Relaxed structures from a DFT study of Hf on Zr's site in free-standing monolayer 1T-ZrS2

They can include metastable forms and reference structures, such as a clean host or a free molecule. Learned potentials proposed many of the starting structures, and made any amorphous part.

A slab (HfS72Zr35, charge +2), relaxed in r2SCAN+rVV10:
108
Lattice="22.0701 0 0 -11.035 19.1132 0 0 0 19" pbc="T T F"
S -3.686 10.615 7.849
S -1.809 7.392 7.912
S 16.53 7.404 7.882
S 0.035 10.616 7.902
S 14.674 10.617 7.886
S -1.825 13.834 7.899
S -5.541 13.85 7.915
S 20.459 0.277 7.981
S 12.883 1.049 8.013
S 9.172 1.066 8.049
S 11.028 4.232 8.013
S 14.743 4.202 7.992
S 1.887 7.398 7.994
S 9.175 7.441 8.021
S 12.856 7.427 7.962
S 3.7 10.615 8.002
S 7.349 10.635 8.03
S 11.007 10.67 8.004
S 1.863 13.815 7.981
S -3.688 17.048 7.988
S 0.006 17.008 7.99
S 10.475 17.572 7.989
S 16.637 0.994 8.092
S 5.462 1.06 8.139
S 3.648 4.205 8.144
S 7.322 4.232 8.083
S 18.509 4.155 8.07
S 5.509 7.415 8.06
S 5.506 13.82 8.073
S 9.177 13.909 8.105
S 12.852 13.952 8.081
S 3.688 16.968 8.064
S -0.038 4.149 8.161
S 7.256 16.928 8.188
S -7.464 17.002 8.164
S 1.759 1.02 8.321
Zr 18.344 6.422 9.302
Zr -5.518 9.556 9.303
Zr -1.837 9.567 9.282
Zr -3.669 12.74 9.281
Zr -0.011 12.736 9.346
Zr 14.735 12.674 9.31
Zr 12.878 3.184 9.447
Zr 0.058 6.439 9.387
Zr 11.031 6.37 9.424
Zr 14.695 6.359 9.393
Zr 12.854 9.549 9.4
Zr 1.847 9.579 9.4
Zr -5.428 15.945 9.388
Zr -1.815 15.924 9.392
Zr 7.367 0.018 9.531
Zr 11.022 0.002 9.462
Zr 9.205 3.193 9.483
Zr 16.555 3.169 9.462
Zr 3.699 6.372 9.539
Zr 7.367 6.377 9.492
Zr 5.512 9.546 9.479
Zr 9.196 9.562 9.461
Zr 3.656 12.729 9.459
Zr 7.325 12.709 9.475
Zr 11.022 12.756 9.473
Zr 1.817 15.916 9.45
Zr 3.634 19.103 9.456
Zr 3.702 0.018 9.626
Zr 1.867 3.199 9.635
Zr 5.532 3.194 9.577
Zr 5.443 15.885 9.598
Zr 9.064 15.906 9.673
Zr 7.27 19.011 9.663
Zr -1.831 3.445 9.762
Zr -8.967 15.804 9.772
Hf 0.043 0.022 9.95
S -3.683 8.512 10.744
S -5.502 11.666 10.747
S -1.87 11.663 10.747
S 16.574 5.343 10.817
S -0.044 8.523 10.806
S 14.743 8.511 10.785
S 1.779 11.663 10.848
S 12.915 11.683 10.826
S -3.673 14.816 10.804
S -0.046 14.827 10.842
S 11.057 2.123 10.899
S 14.726 2.126 10.892
S 18.431 2.097 10.918
S 9.224 5.323 10.907
S 12.895 5.322 10.858
S 3.649 8.53 10.906
S 7.367 8.513 10.913
S 11.058 8.505 10.865
S 5.499 11.676 10.916
S 9.206 11.692 10.907
S 11.033 14.915 10.93
S -1.823 18.012 10.895
S 1.826 18.042 10.901
S 7.388 2.121 10.968
S 5.531 5.336 10.974
S 1.803 5.383 10.96
S -1.87 5.491 10.971
S -7.211 14.75 10.977
S 3.573 14.81 10.954
S 7.287 14.816 11.029
S -5.472 17.988 10.955
S 5.435 18.022 11.019
S 3.7 2.134 11.065
S -0.065 2.18 11.113
S -9.177 17.972 11.116
S 9.14 18.024 11.151

A slab (HfS72Zr35, charge +2), relaxed in r2SCAN+rVV10:
108
Lattice="22.0701 0 0 -11.035 19.1132 0 0 0 19" pbc="T T F"
S -0.137 4.313 7.949
S 3.718 4.254 7.88
S 1.827 0.875 7.963
S 5.558 1.046 7.979
S 9.234 1.063 8.045
S 7.353 4.232 8.044
S 18.236 4.332 8.038
S 5.516 7.417 8.039
S -1.905 7.472 8.001
S 1.863 7.46 7.967
S -3.704 10.624 8.015
S 0.02 10.644 7.99
S 3.712 10.635 8.036
S -5.516 13.766 8.019
S -1.81 13.812 8.004
S 1.885 13.827 8.042
S 11.049 16.812 8.035
S -7.343 16.898 8.009
S -3.64 16.977 8
S 0.05 17.002 8.047
S 12.931 1.073 8.104
S 11.039 4.242 8.094
S 14.703 4.246 8.144
S 9.19 7.416 8.085
S 12.853 7.419 8.111
S 16.479 7.457 8.058
S 7.367 10.607 8.087
S 11.025 10.588 8.108
S 14.683 10.591 8.059
S 12.871 13.715 8.057
S 5.566 13.832 8.096
S 9.204 13.779 8.133
S 3.75 17.02 8.109
S 16.706 1.041 8.262
S 7.425 17.117 8.255
S 20.591 1.238 8.625
Zr 1.884 3.196 9.101
Zr 0.025 6.451 9.348
Zr -1.821 9.607 9.411
Zr 1.848 9.587 9.435
Zr -3.644 12.752 9.437
Zr -5.458 15.901 9.424
Zr -7.272 19.074 9.364
Zr -3.641 19.089 9.446
Zr 14.713 0.01 9.545
Zr 5.529 3.157 9.459
Zr 9.193 3.176 9.505
Zr -2.076 3.598 9.497
Zr 7.34 6.35 9.497
Zr 3.671 6.377 9.453
Zr 11.007 6.362 9.546
Zr -3.782 6.551 9.497
Zr 5.519 9.542 9.496
Zr 9.183 9.522 9.542
Zr -5.543 9.603 9.495
Zr -7.321 12.683 9.497
Zr 3.69 12.741 9.494
Zr 0.024 12.763 9.45
Zr -9.085 15.737 9.498
Zr -1.801 15.923 9.455
Zr 1.868 15.933 9.503
Zr 5.538 15.905 9.542
Hf -10.786 18.681 9.498
Zr 0.013 19.106 9.502
Zr 12.846 3.195 9.562
Zr 16.473 3.204 9.649
Zr 14.663 6.382 9.58
Zr 12.85 9.534 9.558
Zr 7.361 12.698 9.553
Zr 11.03 12.679 9.572
Zr 9.189 15.836 9.634
Zr 7.327 19.081 9.899
S -0.333 1.9 10.372
S 3.535 2.128 10.745
S 1.781 5.167 10.737
S 7.31 2.096 10.904
S 5.457 5.264 10.891
S 0.006 8.505 10.851
S 3.642 8.452 10.895
S -3.661 8.572 10.934
S -5.477 11.693 10.933
S -1.816 11.691 10.882
S 1.843 11.675 10.904
S -7.277 14.824 10.938
S -3.646 14.86 10.888
S 0.019 14.863 10.912
S -5.499 18.033 10.864
S -1.832 18.037 10.912
S 11.007 2.105 10.962
S 14.68 2.119 11.031
S 18.405 2.278 11.048
S 9.156 5.283 10.956
S 12.846 5.307 11.005
S 16.553 5.388 10.992
S -1.834 5.488 10.957
S 7.323 8.458 10.952
S 11.017 8.474 10.992
S 14.724 8.52 10.977
S 5.5 11.649 10.954
S 9.19 11.641 10.998
S 12.909 11.661 10.976
S 7.353 14.823 11.02
S 11.11 14.809 10.988
S 3.695 14.862 10.956
S -9.048 17.951 10.961
S 1.855 18.047 10.96
S 9.367 17.968 11.036
S 5.495 18.022 11.12

A slab (HfS72Zr35), relaxed in r2SCAN+rVV10:
108
Lattice="22.0701 0 0 -11.035 19.1132 0 0 0 19" pbc="T T F"
S 1.822 1.052 8.065
S 5.513 1.06 8.061
S 9.194 1.06 8.06
S 12.875 1.06 8.059
S 16.558 1.06 8.057
S 20.25 1.053 8.064
S 0.001 4.246 8.062
S 3.674 4.245 8.061
S 7.355 4.247 8.058
S 11.035 4.247 8.057
S 14.715 4.247 8.056
S 18.398 4.245 8.059
S -1.837 7.432 8.063
S 1.838 7.432 8.064
S 5.515 7.433 8.061
S 9.195 7.433 8.057
S 12.875 7.434 8.056
S 16.555 7.434 8.059
S -3.676 10.62 8.064
S 0 10.619 8.065
S 3.677 10.619 8.063
S 7.356 10.62 8.058
S 11.036 10.62 8.056
S 14.715 10.621 8.06
S -5.517 13.805 8.063
S -1.839 13.804 8.065
S 1.839 13.804 8.064
S 5.517 13.805 8.06
S 9.197 13.81 8.058
S 12.875 13.81 8.059
S -7.357 16.991 8.062
S -3.679 16.99 8.063
S 0 16.988 8.063
S 3.679 16.989 8.06
S 7.36 16.99 8.059
S 11.035 17.011 8.064
Zr 3.672 0 9.503
Zr 7.355 0.001 9.503
Zr 11.036 0 9.5
Zr 14.717 0.001 9.499
Zr 18.398 0.002 9.498
Zr -1.835 3.178 9.503
Zr 1.834 3.18 9.502
Zr 5.514 3.184 9.498
Zr 9.195 3.185 9.497
Zr 12.875 3.185 9.497
Zr 16.554 3.187 9.493
Zr -3.676 6.368 9.499
Zr 0.001 6.369 9.504
Zr 3.678 6.369 9.502
Zr 7.356 6.37 9.498
Zr 11.036 6.371 9.496
Zr 14.715 6.372 9.496
Zr -5.516 9.557 9.5
Zr -1.839 9.556 9.505
Zr 1.839 9.556 9.504
Zr 5.517 9.557 9.5
Zr 9.196 9.557 9.496
Zr 12.875 9.558 9.497
Zr -7.357 12.745 9.501
Zr -3.679 12.743 9.505
Zr 0 12.742 9.505
Zr 3.679 12.743 9.503
Zr 7.358 12.744 9.497
Zr 11.034 12.744 9.495
Zr -9.199 15.931 9.501
Zr -5.52 15.93 9.502
Zr -1.84 15.928 9.505
Zr 1.84 15.928 9.503
Zr 5.519 15.93 9.498
Zr 9.196 15.934 9.502
Hf -11.033 19.11 9.496
S 0 2.101 10.935
S 3.678 2.123 10.941
S 7.356 2.125 10.939
S 11.036 2.125 10.937
S 14.716 2.125 10.936
S 18.392 2.122 10.937
S -1.839 5.304 10.941
S 1.839 5.304 10.943
S 5.518 5.308 10.939
S 9.197 5.309 10.936
S 12.875 5.31 10.936
S 16.552 5.307 10.936
S -3.679 8.493 10.941
S 0 8.493 10.944
S 3.68 8.494 10.942
S 7.359 8.495 10.938
S 11.035 8.495 10.936
S 14.713 8.494 10.937
S -5.52 11.681 10.941
S -1.839 11.68 10.944
S 1.841 11.681 10.943
S 5.521 11.682 10.939
S 9.197 11.682 10.936
S 12.873 11.681 10.937
S -7.361 14.87 10.941
S -3.68 14.867 10.944
S 0.001 14.867 10.944
S 3.681 14.868 10.941
S 7.36 14.869 10.939
S 11.035 14.867 10.938
S -9.216 18.063 10.936
S -5.522 18.053 10.942
S -1.84 18.054 10.942
S 1.841 18.054 10.94
S 5.523 18.054 10.938
S 9.215 18.063 10.934

A slab (HfS72Zr35, charge +1, net moment 1 μB), relaxed in r2SCAN+rVV10:
108
Lattice="22.0701 0 0 -11.035 19.1132 0 0 0 19" pbc="T T F"
S 1.82 1.05 8.059
S 5.514 1.059 8.058
S 9.194 1.06 8.061
S 12.874 1.059 8.06
S 16.556 1.058 8.056
S 20.249 1.05 8.058
S 0 4.246 8.055
S 3.675 4.245 8.056
S 7.356 4.247 8.058
S 11.034 4.246 8.058
S 14.712 4.247 8.054
S 18.396 4.244 8.053
S -1.838 7.433 8.058
S 1.838 7.433 8.06
S 5.516 7.433 8.06
S 9.194 7.434 8.059
S 12.873 7.433 8.056
S 16.553 7.434 8.056
S -3.678 10.62 8.061
S 0 10.619 8.063
S 3.678 10.619 8.064
S 7.355 10.62 8.062
S 11.033 10.619 8.058
S 14.713 10.621 8.059
S -5.518 13.805 8.063
S -1.84 13.804 8.066
S 1.838 13.804 8.066
S 5.517 13.805 8.063
S 9.195 13.808 8.059
S 12.873 13.809 8.059
S -7.358 16.989 8.059
S -3.679 16.988 8.064
S -0.001 16.988 8.065
S 3.678 16.988 8.063
S 7.357 16.989 8.058
S 11.035 17.009 8.06
Zr 3.671 -0.001 9.496
Zr 7.354 0.001 9.502
Zr 11.035 0 9.503
Zr 14.715 0 9.501
Zr 18.398 0 9.495
Zr -1.836 3.179 9.496
Zr 1.833 3.18 9.495
Zr 5.513 3.184 9.496
Zr 9.194 3.185 9.499
Zr 12.874 3.184 9.497
Zr 16.553 3.185 9.49
Zr -3.677 6.368 9.494
Zr 0 6.368 9.499
Zr 3.677 6.369 9.499
Zr 7.356 6.37 9.499
Zr 11.035 6.371 9.498
Zr 14.714 6.371 9.495
Zr -5.518 9.556 9.498
Zr -1.84 9.555 9.502
Zr 1.838 9.556 9.503
Zr 5.517 9.556 9.503
Zr 9.195 9.557 9.5
Zr 12.874 9.558 9.497
Zr -7.358 12.744 9.501
Zr -3.68 12.743 9.505
Zr -0.001 12.742 9.506
Zr 3.678 12.742 9.505
Zr 7.358 12.743 9.501
Zr 11.034 12.745 9.497
Zr -9.2 15.932 9.5
Zr -5.52 15.93 9.504
Zr -1.841 15.927 9.508
Zr 1.839 15.928 9.505
Zr 5.518 15.929 9.503
Zr 9.196 15.934 9.499
Hf -11.035 19.111 9.492
S -0.001 2.1 10.93
S 3.674 2.122 10.936
S 7.354 2.125 10.939
S 11.035 2.125 10.94
S 14.716 2.125 10.936
S 18.393 2.123 10.934
S -1.84 5.303 10.935
S 1.837 5.303 10.938
S 5.515 5.307 10.938
S 9.195 5.309 10.939
S 12.875 5.309 10.937
S 16.553 5.307 10.934
S -3.68 8.491 10.938
S -0.001 8.491 10.941
S 3.678 8.491 10.942
S 7.357 8.493 10.941
S 11.035 8.494 10.939
S 14.713 8.493 10.937
S -5.521 11.679 10.941
S -1.841 11.678 10.944
S 1.839 11.679 10.945
S 5.519 11.681 10.943
S 9.197 11.682 10.94
S 12.872 11.68 10.939
S -7.362 14.869 10.941
S -3.681 14.866 10.946
S 0 14.866 10.947
S 3.68 14.867 10.945
S 7.361 14.87 10.941
S 11.034 14.868 10.938
S -9.217 18.064 10.932
S -5.525 18.054 10.941
S -1.841 18.054 10.944
S 1.841 18.053 10.943
S 5.524 18.055 10.939
S 9.215 18.064 10.932

A slab (HfS72Zr35, charge +2), relaxed in HSE06:
108
Lattice="22.0655 0 0 -11.0328 19.1093 0 0 0 19" pbc="T T F"
S -1.808 7.402 7.943
S 16.531 7.413 7.922
S -3.681 10.614 7.889
S 0.035 10.616 7.922
S 14.687 10.61 7.92
S -5.524 13.843 7.944
S -1.822 13.832 7.924
S 10.462 17.577 7.948
S 20.448 0.271 7.953
S 12.878 1.059 8.025
S 11.033 4.234 8.032
S 14.743 4.214 8.017
S 1.889 7.402 8.004
S 9.184 7.435 8.027
S 12.867 7.427 7.99
S 3.699 10.609 7.996
S 7.356 10.623 8.014
S 11.023 10.66 8.009
S 1.858 13.814 7.98
S 5.504 13.815 8.047
S -3.677 17.044 8.007
S 0.004 17.01 8.002
S 16.628 1.009 8.089
S 5.472 1.059 8.147
S 9.175 1.069 8.065
S 3.654 4.208 8.145
S 7.329 4.23 8.091
S 18.507 4.179 8.09
S 5.513 7.41 8.059
S 9.188 13.897 8.078
S 12.877 13.94 8.088
S 3.681 16.972 8.052
S -0.039 4.168 8.171
S 7.25 16.93 8.156
S -7.442 16.99 8.174
S 1.771 1.023 8.311
Zr 18.341 6.436 9.333
Zr -5.509 9.558 9.344
Zr -1.828 9.572 9.309
Zr -3.656 12.739 9.31
Zr 14.745 12.665 9.332
Zr 11.034 6.37 9.434
Zr 14.696 6.36 9.426
Zr 0.067 6.45 9.4
Zr 12.856 9.547 9.422
Zr 1.855 9.583 9.404
Zr -0.003 12.737 9.356
Zr 3.661 12.727 9.436
Zr 7.328 12.706 9.437
Zr -5.412 15.942 9.403
Zr -1.806 15.924 9.409
Zr 1.82 15.916 9.441
Zr 3.634 19.103 9.449
Zr 7.372 0.022 9.539
Zr 11.024 0.006 9.472
Zr 9.209 3.195 9.493
Zr 12.882 3.186 9.461
Zr 16.559 3.173 9.468
Zr 3.705 6.372 9.535
Zr 7.372 6.378 9.488
Zr 5.518 9.544 9.463
Zr 9.2 9.563 9.451
Zr 11.028 12.755 9.459
Zr 3.708 0.017 9.624
Zr 1.869 3.202 9.622
Zr 5.535 3.196 9.575
Zr 5.44 15.88 9.562
Zr 9.054 15.901 9.623
Zr 7.264 19 9.635
Zr -1.829 3.469 9.769
Zr -8.941 15.788 9.772
Hf 0.038 0.021 9.916
S 16.577 5.338 10.833
S -3.671 8.517 10.773
S -0.026 8.528 10.817
S 14.74 8.512 10.809
S -5.492 11.67 10.773
S -1.853 11.669 10.765
S 1.798 11.668 10.84
S 12.909 11.688 10.828
S -3.66 14.821 10.82
S -0.029 14.83 10.843
S 11.058 2.124 10.904
S 14.731 2.122 10.889
S 18.44 2.088 10.895
S 9.222 5.326 10.906
S 12.891 5.32 10.87
S 3.662 8.531 10.893
S 7.369 8.517 10.896
S 11.051 8.507 10.865
S 5.509 11.68 10.883
S 9.203 11.697 10.879
S 3.586 14.808 10.926
S 11.026 14.925 10.888
S -1.815 18.014 10.9
S 1.836 18.038 10.892
S 3.698 2.135 11.05
S 7.387 2.126 10.966
S 5.535 5.336 10.963
S 1.815 5.38 10.952
S -1.858 5.5 10.984
S -7.196 14.746 10.987
S 7.289 14.813 10.981
S -5.467 17.991 10.955
S 5.439 18.011 10.989
S -0.062 2.181 11.091
S -9.175 17.964 11.092
S 9.129 18.007 11.111

A slab (HfS72Zr35, charge +2), relaxed in HSE06:
108
Lattice="22.0655 0 0 -11.0328 19.1093 0 0 0 19" pbc="T T F"
S 3.717 4.253 7.892
S 1.83 0.878 7.976
S 5.558 1.045 7.99
S -0.138 4.311 7.967
S 18.23 4.335 8.047
S 5.514 7.413 8.05
S -1.904 7.468 8.012
S 1.863 7.456 7.979
S -3.704 10.618 8.023
S 0.019 10.638 7.997
S 3.71 10.629 8.043
S -5.516 13.76 8.025
S -1.81 13.806 8.007
S 1.884 13.821 8.044
S 11.048 16.796 8.042
S -7.342 16.894 8.019
S -3.64 16.973 8.005
S 0.049 16.997 8.049
S 9.231 1.062 8.052
S 12.925 1.073 8.108
S 7.35 4.23 8.054
S 11.035 4.241 8.104
S 9.188 7.412 8.097
S 12.85 7.416 8.125
S 16.473 7.455 8.069
S 7.365 10.6 8.096
S 11.023 10.582 8.12
S 14.679 10.585 8.07
S 12.869 13.706 8.067
S 5.564 13.823 8.099
S 9.202 13.771 8.141
S 3.746 17.014 8.109
S 14.699 4.246 8.153
S 16.699 1.039 8.266
S 7.421 17.11 8.259
S 20.598 1.249 8.632
Zr 1.889 3.2 9.109
Zr 0.026 6.451 9.354
Zr -1.821 9.604 9.413
Zr 1.848 9.585 9.437
Zr -3.643 12.747 9.433
Zr 0.024 12.758 9.446
Zr -5.455 15.894 9.421
Zr -7.267 19.067 9.37
Zr -3.639 19.081 9.446
Zr 14.706 0.007 9.54
Zr 5.531 3.154 9.464
Zr 9.191 3.173 9.506
Zr -2.081 3.604 9.501
Zr 7.338 6.346 9.501
Zr 3.672 6.377 9.46
Zr -3.784 6.555 9.5
Zr 5.518 9.538 9.499
Zr 9.181 9.516 9.547
Zr -5.544 9.601 9.5
Zr -7.319 12.676 9.499
Zr 3.689 12.736 9.491
Zr -9.08 15.725 9.501
Zr -1.8 15.916 9.451
Zr 1.867 15.927 9.496
Zr 5.535 15.896 9.535
Hf 11.284 18.669 9.502
Zr 0.013 19.1 9.5
Zr 12.841 3.192 9.562
Zr 16.466 3.203 9.648
Zr 11.004 6.358 9.552
Zr 14.658 6.379 9.587
Zr 12.847 9.528 9.565
Zr 7.359 12.691 9.552
Zr 11.027 12.671 9.578
Zr 9.184 15.826 9.632
Zr 7.317 19.072 9.893
S -0.348 1.895 10.372
S 3.537 2.129 10.742
S 1.784 5.167 10.736
S 0.006 8.504 10.847
S 7.311 2.092 10.899
S 5.457 5.262 10.889
S 3.641 8.452 10.892
S 7.321 8.455 10.949
S -3.661 8.571 10.931
S 5.496 11.645 10.946
S -5.474 11.689 10.928
S -1.815 11.689 10.874
S 1.841 11.673 10.895
S -7.272 14.817 10.933
S -3.644 14.854 10.878
S 0.018 14.858 10.9
S 3.693 14.858 10.944
S -5.495 18.025 10.859
S -1.831 18.03 10.903
S 1.855 18.04 10.949
S 11.004 2.101 10.955
S 14.675 2.114 11.022
S 18.401 2.274 11.035
S 9.154 5.279 10.953
S 12.842 5.302 11.002
S 16.549 5.383 10.989
S -1.837 5.49 10.955
S 11.013 8.47 10.991
S 14.721 8.517 10.976
S 9.186 11.637 10.994
S 12.906 11.656 10.974
S 7.347 14.817 11.01
S 11.105 14.803 10.982
S -9.039 17.938 10.961
S 9.356 17.961 11.028
S 5.49 18.016 11.108

A slab (HfS72Zr35), relaxed in HSE06:
108
Lattice="22.0655 0 0 -11.0328 19.1093 0 0 0 19" pbc="T T F"
S -1.838 7.428 8.049
S 0.001 10.618 8.048
S 1.831 1.051 8.078
S 5.513 1.059 8.088
S 9.19 1.062 8.086
S 12.869 1.062 8.076
S 16.552 1.058 8.066
S 20.24 1.052 8.067
S 0.004 4.24 8.06
S 3.679 4.241 8.075
S 7.355 4.244 8.084
S 11.029 4.245 8.082
S 14.706 4.245 8.067
S 18.391 4.24 8.056
S 1.843 7.428 8.055
S 5.52 7.429 8.07
S 9.194 7.43 8.079
S 12.867 7.432 8.074
S 16.545 7.431 8.058
S -3.681 10.62 8.054
S 3.682 10.617 8.057
S 7.359 10.617 8.071
S 11.032 10.618 8.077
S 14.706 10.621 8.07
S -5.522 13.807 8.073
S -1.842 13.807 8.06
S 1.841 13.806 8.057
S 5.521 13.804 8.065
S 9.198 13.805 8.077
S 12.87 13.808 8.081
S -7.358 16.989 8.086
S -3.682 16.991 8.081
S -0.002 16.99 8.072
S 3.68 16.988 8.067
S 7.361 16.985 8.071
S 11.035 16.997 8.08
Zr 3.673 0 9.521
Zr 7.353 0 9.521
Zr 11.033 0 9.511
Zr 14.713 0.001 9.503
Zr 18.393 0.001 9.5
Zr -1.835 3.179 9.494
Zr 1.834 3.181 9.503
Zr 5.512 3.183 9.516
Zr 9.192 3.184 9.519
Zr 12.871 3.184 9.509
Zr 16.551 3.186 9.49
Zr -3.675 6.367 9.482
Zr 0.001 6.369 9.486
Zr 3.678 6.369 9.498
Zr 7.354 6.369 9.511
Zr 11.033 6.37 9.512
Zr 14.711 6.37 9.498
Zr -5.515 9.555 9.49
Zr -1.839 9.554 9.479
Zr 1.839 9.555 9.483
Zr 5.516 9.555 9.498
Zr 9.194 9.554 9.509
Zr 12.872 9.556 9.507
Zr -7.356 12.741 9.508
Zr -3.678 12.741 9.493
Zr 0 12.74 9.484
Zr 3.678 12.741 9.491
Zr 7.356 12.74 9.501
Zr 11.031 12.741 9.51
Zr -9.197 15.926 9.518
Zr -5.519 15.927 9.513
Zr -1.84 15.924 9.504
Zr 1.84 15.925 9.497
Zr 5.518 15.926 9.499
Zr 9.193 15.928 9.513
Hf -11.031 19.105 9.5
S -0.003 2.111 10.929
S 3.672 2.126 10.946
S 11.036 2.122 10.946
S 14.717 2.124 10.933
S 18.39 2.124 10.926
S -1.838 5.308 10.917
S 1.834 5.31 10.927
S 5.512 5.312 10.941
S 9.193 5.31 10.947
S 12.876 5.309 10.939
S 16.555 5.308 10.922
S -3.673 8.491 10.915
S -0.001 8.494 10.913
S 3.673 8.496 10.924
S 7.352 8.496 10.938
S 11.034 8.495 10.942
S 14.716 8.493 10.93
S -5.512 11.675 10.929
S -1.836 11.675 10.916
S 1.837 11.677 10.916
S 5.513 11.68 10.928
S 9.191 11.68 10.94
S 12.873 11.677 10.941
S -7.357 14.863 10.946
S -3.675 14.858 10.935
S 0.002 14.858 10.926
S 3.678 14.861 10.927
S 7.354 14.865 10.937
S 11.031 14.863 10.946
S -1.837 18.044 10.944
S 1.843 18.045 10.936
S 5.521 18.048 10.932
S -9.212 18.057 10.946
S 9.205 18.058 10.935
S 7.353 2.124 10.952
S -5.521 18.046 10.952

A slab (HfS72Zr35, charge -1, net moment 1 μB), relaxed in r2SCAN+rVV10:
108
Lattice="22.0701 0 0 -11.035 19.1132 0 0 0 19" pbc="T T F"
S 7.356 4.248 8.05
S 14.714 4.248 8.05
S 7.358 16.991 8.05
S 1.819 1.051 8.061
S 5.514 1.06 8.055
S 9.193 1.062 8.058
S 12.874 1.062 8.056
S 16.556 1.061 8.055
S 20.25 1.052 8.061
S -0.001 4.247 8.051
S 3.674 4.246 8.056
S 11.034 4.249 8.058
S 18.395 4.247 8.058
S -1.84 7.433 8.06
S 1.838 7.432 8.058
S 5.515 7.433 8.058
S 9.196 7.434 8.058
S 12.873 7.433 8.058
S 16.554 7.432 8.058
S -3.678 10.62 8.053
S -0.001 10.62 8.061
S 3.678 10.619 8.052
S 7.356 10.621 8.06
S 11.034 10.619 8.05
S 14.713 10.621 8.058
S -5.518 13.806 8.059
S -1.839 13.804 8.06
S 1.838 13.804 8.06
S 5.518 13.805 8.058
S 9.195 13.809 8.056
S 12.873 13.809 8.055
S -7.358 16.991 8.051
S -3.68 16.991 8.061
S -0.001 16.99 8.052
S 3.678 16.99 8.057
S 11.035 17.013 8.061
Hf 0 0 9.498
Zr 3.673 0.001 9.497
Zr 7.355 0.001 9.5
Zr 11.035 0 9.499
Zr 14.714 0 9.496
Zr 18.396 0 9.497
Zr -1.838 3.18 9.498
Zr 1.835 3.181 9.497
Zr 5.514 3.185 9.495
Zr 9.194 3.186 9.499
Zr 12.874 3.186 9.498
Zr 16.553 3.185 9.497
Zr -3.677 6.37 9.501
Zr 0 6.369 9.501
Zr 3.677 6.369 9.498
Zr 7.356 6.371 9.499
Zr 11.035 6.372 9.5
Zr 14.714 6.372 9.499
Zr -5.518 9.557 9.499
Zr -1.839 9.556 9.501
Zr 1.839 9.556 9.501
Zr 5.517 9.557 9.5
Zr 9.195 9.558 9.5
Zr 12.873 9.558 9.499
Zr -7.358 12.744 9.497
Zr -3.679 12.742 9.502
Zr 0 12.742 9.503
Zr 3.679 12.742 9.501
Zr 7.358 12.744 9.5
Zr 11.034 12.745 9.495
Zr -9.198 15.932 9.498
Zr -5.519 15.929 9.502
Zr -1.84 15.928 9.502
Zr 1.84 15.928 9.5
Zr 5.519 15.929 9.5
Zr 9.199 15.934 9.497
S 0 2.1 10.934
S 3.677 2.123 10.944
S 7.355 2.124 10.939
S 11.035 2.124 10.947
S 14.715 2.122 10.938
S 18.393 2.122 10.946
S -1.839 5.304 10.942
S 1.839 5.304 10.94
S 5.515 5.307 10.94
S 9.196 5.309 10.941
S 12.874 5.309 10.941
S 16.553 5.307 10.94
S -3.679 8.493 10.941
S 0 8.493 10.949
S 3.678 8.492 10.941
S 7.357 8.495 10.948
S 11.036 8.495 10.941
S 14.713 8.495 10.947
S -5.521 11.681 10.942
S -1.839 11.68 10.944
S 1.839 11.68 10.943
S 5.52 11.681 10.942
S 9.197 11.683 10.941
S 12.874 11.683 10.938
S -7.361 14.868 10.94
S 0.001 14.866 10.942
S 3.679 14.867 10.948
S 7.36 14.869 10.939
S 11.035 14.868 10.945
S -9.215 18.062 10.934
S -5.522 18.054 10.941
S -1.841 18.053 10.942
S 1.842 18.053 10.94
S 5.521 18.053 10.939
S 9.215 18.063 10.934
S -3.679 14.866 10.95
